Relaxed point defects in Ge4SeS3 (P-1)

Each is one defect in a periodic cell, named by the atoms that it adds and removes. Nearby atoms may have rearranged, and its site needn't be the most stable one. Unless it was free, the lattice is the bulk crystal's, which may come from another functional.

Ir in place of one Ge atom (Ge31IrS24Se8, charge +3), loosely relaxed in HSE06:
64
Lattice="-11.5448 -0.063 -0.0002 -3.5137 2.8246 -10.6598 -3.4232 -11.3331 -0.0014" pbc="T T T"
Ge -12.776 -7.172 -9.76
Ge -14.001 -1.738 -9.613
Ge -10.251 -4.554 -9.479
Ge -7.943 -1.798 -9.49
Ge -15.951 -4.797 -9.335
Ge -5.509 0.882 -9.332
Ge -11.579 1.179 -9.321
S -8.663 -8.061 -9.114
S -6.666 -5.502 -9.097
S -12.633 -4.905 -9.071
S -4.682 -2.298 -9.09
S -10.299 -2.178 -9.074
S -7.92 0.586 -9.092
Ir -6.32 -7.842 -8.994
S -15.424 -7.812 -8.88
S -13.967 1.054 -8.889
Se -11.962 -7.84 -7.284
S -9.613 -5.193 -7.148
Se -13.331 -2.045 -7.078
Se -7.47 -2.374 -7.013
S -10.892 0.671 -7.045
Ge -9.514 -7.535 -6.921
S -15.508 -5.03 -6.91
S -5.182 0.503 -6.925
Ge -7.291 -4.867 -6.849
Ge -8.513 1.014 -6.791
Se -6.369 -7.844 -6.655
Ge -13.157 -4.56 -6.661
Ge -5.006 -1.904 -6.686
Ge -10.815 -1.72 -6.738
Ge -2.876 0.903 -6.488
Ge -15.406 -7.361 -6.409
Ge -15.687 -9.592 -4.005
Ge -5.335 -3.836 -4.007
Ge -8.843 -1.128 -4.007
Ge -3.054 -1.115 -4.004
Ge -9.952 -9.516 -3.926
Ge -13.464 -6.803 -3.926
Ge -7.782 -6.728 -3.871
Ge -11.093 -3.858 -3.937
Se -12.11 -0.768 -3.767
S -13.328 -9.177 -3.662
Se -10.988 -6.377 -3.695
Se -5.244 -6.357 -3.733
S -8.736 -3.516 -3.677
S -2.951 -3.492 -3.709
Se -6.369 -0.695 -3.688
S -7.616 -9.134 -3.537
S -4.676 -9.213 -1.655
S -9.274 -0.691 -1.669
S -13.88 -6.413 -1.609
S -11.601 -3.517 -1.569
S -5.836 -3.542 -1.636
S -3.481 -0.716 -1.649
S -10.526 -9.131 -1.534
S -8.165 -6.328 -1.547
Ge -6.996 -9.686 -1.28
Ge -12.909 -9.633 -1.321
Ge -4.703 -6.819 -1.265
Ge -8.226 -3.884 -1.308
Ge -2.464 -3.908 -1.324
Ge -11.651 -1.102 -1.285
Ge -10.533 -6.722 -1.214
Ge -5.855 -1.167 -1.22

Ir in place of one Ge atom (Ge31IrS24Se8, charge +2, atomic moments summing to 0.7 μB), loosely relaxed in HSE06:
64
Lattice="-11.5448 -0.063 -0.0002 -3.5137 2.8246 -10.6598 -3.4232 -11.3331 -0.0014" pbc="T T T"
Ge -12.774 -7.196 -9.708
Ge -14.001 -1.731 -9.613
Ge -7.957 -1.781 -9.48
Ge -10.24 -4.568 -9.444
Ge -15.97 -4.796 -9.344
Ge -5.521 0.917 -9.332
Ge -11.591 1.171 -9.341
S -8.691 -8.035 -9.098
S -6.684 -5.492 -9.087
S -12.644 -4.905 -9.088
S -4.682 -2.291 -9.094
S -10.319 -2.18 -9.081
S -7.937 0.609 -9.092
Ir -6.339 -7.836 -9.014
S -15.428 -7.82 -8.912
S -13.973 1.051 -8.901
Se -12.031 -7.818 -7.245
S -9.64 -5.167 -7.122
Se -13.337 -2.056 -7.095
S -10.916 0.669 -7.059
Se -7.474 -2.349 -7.014
Ge -9.541 -7.529 -6.865
S -15.495 -5.048 -6.941
S -5.157 0.51 -6.939
Ge -7.298 -4.855 -6.81
Ge -8.539 1.025 -6.792
Se -6.32 -7.858 -6.668
Ge -13.152 -4.583 -6.689
Ge -5.008 -1.892 -6.692
Ge -10.827 -1.723 -6.749
Ge -15.358 -7.398 -6.456
Ge -2.845 0.899 -6.49
Ge -15.694 -9.584 -4.004
Ge -5.326 -3.846 -3.998
Ge -8.836 -1.128 -4.008
Ge -3.064 -1.126 -3.993
Ge -9.953 -9.513 -3.927
Ge -13.461 -6.789 -3.925
Ge -7.765 -6.734 -3.882
Ge -11.083 -3.855 -3.939
Se -12.117 -0.766 -3.762
S -13.336 -9.18 -3.666
Se -10.973 -6.375 -3.691
Se -5.228 -6.368 -3.728
S -8.722 -3.518 -3.67
S -2.946 -3.509 -3.688
Se -6.356 -0.694 -3.705
S -7.611 -9.146 -3.558
S -4.672 -9.215 -1.656
S -9.268 -0.695 -1.663
S -13.875 -6.419 -1.593
S -11.601 -3.512 -1.567
S -5.823 -3.544 -1.628
S -3.477 -0.716 -1.636
S -10.516 -9.143 -1.539
S -8.14 -6.336 -1.55
Ge -6.999 -9.679 -1.288
Ge -12.9 -9.63 -1.33
Ge -4.698 -6.824 -1.257
Ge -8.212 -3.895 -1.31
Ge -2.459 -3.917 -1.31
Ge -11.647 -1.097 -1.283
Ge -10.512 -6.733 -1.219
Ge -5.855 -1.162 -1.237
